Relaxed point defects in Zr3Sn4Au4 (P-43m)

Each is one defect in a periodic cell, named by the atoms that it adds and removes. Nearby atoms may have rearranged, and its site needn't be the most stable one. Unless it was free, the lattice is the bulk crystal's, which may come from another functional.

One Sn vacancy (Au24Sn23Zr18), relaxed in r2SCAN:
65
Lattice="-6.439 -6.439 6.439 -6.439 6.439 6.439 6.439 0 -25.7561" pbc="T T T"
Sn 3.221 3.207 -22.522
Au 1.62 4.812 -20.934
Sn 3.134 -0.024 -19.306
Sn 0.004 3.207 -19.314
Au 1.649 1.64 -17.668
Au -1.617 4.814 -17.696
Sn 0.014 -0.026 -16.184
Zr -0.012 -3.244 -16.1
Zr 3.22 -0.022 -16.098
Sn -3.203 3.206 -16.092
Zr 0.011 3.244 -16.092
Au -1.652 -4.854 -14.468
Au -1.585 1.58 -14.53
Au 1.57 -1.583 -14.446
Sn -0.001 -3.294 -12.878
Zr -3.214 -3.196 -12.867
Sn -3.227 0.02 -12.871
Sn 0.001 3.145 -12.878
Zr -3.223 3.193 -12.897
Au -1.606 -1.591 -11.271
Au -1.57 4.856 -11.31
Au -4.756 1.748 -11.198
Sn -3.22 -3.166 -9.659
Zr -0.011 -3.195 -9.664
Sn -6.43 0.021 -9.667
Sn -0.009 0.021 -9.65
Zr -3.22 0.134 -9.659
Zr 0.012 3.195 -9.656
Au -1.649 -4.799 -8.088
Au -1.683 1.748 -8.119
Au -4.833 -1.591 -8.046
Zr -3.225 -3.196 -6.45
Sn -3.212 0.02 -6.447
Zr -3.216 3.193 -6.42
Au -4.787 -4.854 -4.849
Au -1.62 -1.627 -4.822
Au -4.854 1.58 -4.787
Sn -3.221 -3.232 -3.234
Zr -3.214 -0.014 -3.223
Sn 0 -0.008 -3.22
Sn -3.236 3.206 -3.225
Sn -6.453 -0.026 -3.133
Au -4.797 -1.642 -1.616
Au -1.627 1.617 -1.624
Au -4.822 4.814 -1.621
Sn -6.437 -3.21 0.002
Zr -3.215 -3.23 0.008
Sn -9.573 -0.024 -0.011
Sn -3.22 -0.008 0
Sn -6.443 3.207 -0.003
Zr -3.224 3.209 -0.008
Au -4.812 -4.822 1.624
Au -8.055 -1.638 1.643
Au -4.814 1.621 1.627
Zr -6.439 -3.238 3.22
Zr -9.663 -0.012 3.227
Sn -6.439 -0.004 3.22
Zr -3.215 -0.012 3.212
Zr -6.439 3.219 3.22
Au -4.823 -1.638 4.796
Au -8.064 1.621 4.812
Sn -6.441 -3.21 6.437
Sn -9.658 -0.008 6.439
Au -8.081 -1.642 8.055
Zr -9.664 -0.014 9.662
